Relaxed surfaces of CrPt3 (Pm-3m)

Miller indices refer to the conventional cell with roughly a = 3.9 Å. A slab's termination, or an adsorbate's site, needn't be the most stable one. Unless it was free, the lattice is the bulk crystal's, which may come from another functional.

A (111) slab (20 Cr and 60 Pt atoms), relaxed in r2SCAN:
80
Lattice="5.501 0 0 0 19.1513 0 0 0 23.3271" pbc="T T F"
Cr 2.75 4.795 7.149
Cr 0 9.559 7.113
Cr 2.75 14.371 7.149
Cr 0 19.134 7.113
Pt 1.353 2.378 7.198
Pt 4.148 2.378 7.198
Pt 0 4.752 7.177
Pt 1.384 7.19 7.16
Pt 4.117 7.19 7.16
Pt 2.75 9.55 7.186
Pt 1.353 11.953 7.198
Pt 4.148 11.953 7.198
Pt 0 14.328 7.177
Pt 1.384 16.766 7.16
Pt 4.117 16.766 7.16
Pt 2.75 19.126 7.186
Cr 0 3.221 9.381
Pt 2.75 3.199 9.442
Pt 1.371 5.606 9.429
Pt 4.13 5.606 9.429
Pt 0 7.999 9.444
Cr 2.75 7.964 9.351
Cr 0 12.796 9.381
Pt 2.75 12.774 9.442
Pt 1.371 15.182 9.429
Pt 4.13 15.182 9.429
Cr 2.75 17.54 9.351
Pt 0 17.575 9.444
Pt 1.379 0.811 9.462
Pt 4.122 0.811 9.462
Pt 1.379 10.386 9.462
Pt 4.122 10.386 9.462
Cr 0 6.395 11.639
Cr 0 15.97 11.639
Pt 0 1.629 11.67
Cr 2.75 1.649 11.688
Pt 1.375 4.022 11.664
Pt 4.126 4.022 11.664
Pt 2.75 6.415 11.657
Pt 1.375 8.809 11.664
Pt 4.126 8.809 11.664
Pt 0 11.204 11.67
Cr 2.75 11.224 11.688
Pt 1.375 13.597 11.664
Pt 4.126 13.597 11.664
Pt 2.75 15.99 11.657
Pt 1.375 18.385 11.664
Pt 4.126 18.385 11.664
Pt 2.75 0.044 13.883
Pt 1.379 2.437 13.898
Pt 4.122 2.437 13.898
Pt 0 4.844 13.885
Cr 2.75 4.823 13.947
Pt 1.371 7.233 13.865
Pt 4.129 7.233 13.865
Pt 2.75 9.619 13.883
Pt 1.379 12.013 13.898
Pt 4.122 12.013 13.898
Pt 0 14.42 13.885
Cr 2.75 14.398 13.947
Pt 1.371 16.808 13.865
Pt 4.129 16.808 13.865
Cr 0 0.079 13.976
Cr 0 9.654 13.976
Pt 2.75 3.291 16.15
Pt 1.398 5.665 16.129
Pt 4.103 5.665 16.129
Pt 0 8.069 16.141
Pt 2.75 12.867 16.15
Pt 1.398 15.241 16.129
Pt 4.103 15.241 16.129
Pt 0 17.645 16.141
Pt 1.367 0.853 16.167
Pt 4.134 0.853 16.167
Cr 0 3.248 16.178
Cr 2.75 8.06 16.214
Pt 1.367 10.428 16.167
Pt 4.134 10.428 16.167
Cr 0 12.824 16.178
Cr 2.75 17.636 16.214

A (221) slab (16 Cr and 48 Pt atoms, net moment 0.3 μB), relaxed in r2SCAN:
64
Lattice="5.501 0 0 0 16.613 0 0 0 24.6613" pbc="T T F"
Pt 1.409 1.218 7.308
Pt 4.092 1.218 7.308
Cr 2.75 15.614 7.846
Cr 0 7.258 7.864
Pt 0 15.585 7.878
Pt 2.75 7.258 7.972
Pt 1.382 5.016 8.38
Pt 4.119 5.016 8.38
Pt 1.363 13.396 8.48
Pt 4.138 13.396 8.48
Cr 2.75 2.767 9.006
Pt 0 2.779 9.056
Cr 0 11.124 9.057
Pt 2.75 11.116 9.091
Pt 1.358 8.876 9.58
Pt 4.143 8.876 9.58
Pt 1.368 0.485 9.871
Pt 4.133 0.485 9.871
Cr 2.75 6.411 10.327
Pt 0 6.482 10.36
Cr 0 14.749 10.425
Pt 2.75 14.795 10.507
Pt 1.369 4.127 11.009
Pt 4.132 4.127 11.009
Pt 1.374 12.502 11.066
Pt 4.127 12.502 11.066
Pt 0 10.176 11.618
Cr 2.75 10.206 11.598
Cr 0 1.903 11.746
Pt 2.75 1.874 11.784
Pt 1.372 7.875 12.251
Pt 4.129 7.875 12.251
Pt 1.372 16.189 12.41
Pt 4.129 16.189 12.41
Cr 0 5.547 12.915
Pt 2.75 5.577 12.878
Pt 0 13.887 13.043
Cr 2.75 13.858 13.064
Pt 1.374 11.562 13.596
Pt 4.127 11.562 13.596
Pt 1.369 3.324 13.652
Pt 4.132 3.324 13.652
Cr 0 9.315 14.236
Pt 2.75 9.268 14.154
Pt 0 0.969 14.301
Cr 2.75 1.039 14.334
Pt 1.368 6.966 14.791
Pt 4.133 6.966 14.791
Pt 1.358 15.187 15.082
Pt 4.143 15.187 15.082
Pt 0 4.671 15.605
Cr 0 12.939 15.604
Pt 2.75 12.947 15.571
Cr 2.75 4.684 15.655
Pt 1.363 10.668 16.181
Pt 4.138 10.668 16.181
Pt 1.382 2.435 16.282
Pt 4.119 2.435 16.282
Pt 2.75 0.193 16.689
Cr 0 0.192 16.798
Cr 2.75 8.45 16.815
Pt 0 8.479 16.783
Pt 1.409 6.233 17.353
Pt 4.092 6.233 17.353

A (110) slab (16 Cr and 48 Pt atoms, net moment 0.5 μB), relaxed in r2SCAN with the first 24 atoms held:
64
Lattice="5.501 0 0 0 15.6758 0 0 0 25.2819" pbc="T T F"
Pt 1.375 1.959 11.266
Pt 4.126 1.959 11.266
Pt 1.375 5.878 11.266
Pt 4.126 5.878 11.266
Pt 1.375 9.797 11.266
Pt 4.126 9.797 11.266
Pt 1.375 13.716 11.266
Pt 4.126 13.716 11.266
Pt 0 0.009 12.641
Pt 0 3.91 12.641
Cr 2.75 3.955 12.641
Pt 0 7.847 12.641
Cr 2.75 7.802 12.641
Pt 0 11.748 12.641
Cr 2.75 11.793 12.641
Cr 2.75 15.639 12.641
Pt 1.375 1.959 14.016
Pt 4.126 1.959 14.016
Pt 1.375 5.878 14.016
Pt 4.126 5.878 14.016
Pt 1.375 9.797 14.016
Pt 4.126 9.797 14.016
Pt 1.375 13.716 14.016
Pt 4.126 13.716 14.016
Cr 2.75 0.046 7.268
Cr 2.75 7.752 7.289
Cr 2.75 11.775 7.271
Pt 0 0.074 7.355
Pt 0 7.772 7.367
Pt 0 11.755 7.36
Pt 1.398 9.782 8.435
Pt 4.103 9.782 8.435
Pt 1.397 13.74 8.412
Pt 4.104 13.74 8.412
Pt 1.361 2.018 8.533
Pt 4.14 2.018 8.533
Pt 1.369 5.808 8.489
Pt 4.132 5.808 8.489
Cr 0 3.933 9.831
Pt 2.75 3.922 9.849
Cr 0 0.009 9.894
Pt 2.75 -0.001 9.915
Cr 0 7.777 9.898
Pt 2.75 7.845 9.92
Cr 0 11.782 9.909
Pt 2.75 11.756 9.897
Pt 2.75 3.921 15.344
Pt 2.75 0.022 15.441
Cr 0 3.943 15.388
Pt 2.75 7.806 15.436
Pt 2.75 11.764 15.406
Cr 0 7.82 15.49
Cr 0 11.767 15.528
Cr 0 15.665 15.517
Pt 1.336 9.782 16.668
Pt 4.165 9.782 16.668
Pt 1.341 13.727 16.7
Pt 4.16 13.727 16.7
Pt 1.361 1.945 16.758
Pt 4.14 1.945 16.758
Pt 1.369 5.918 16.806
Pt 4.131 5.918 16.806
Pt 0 3.924 17.904
Cr 2.75 3.956 18.004
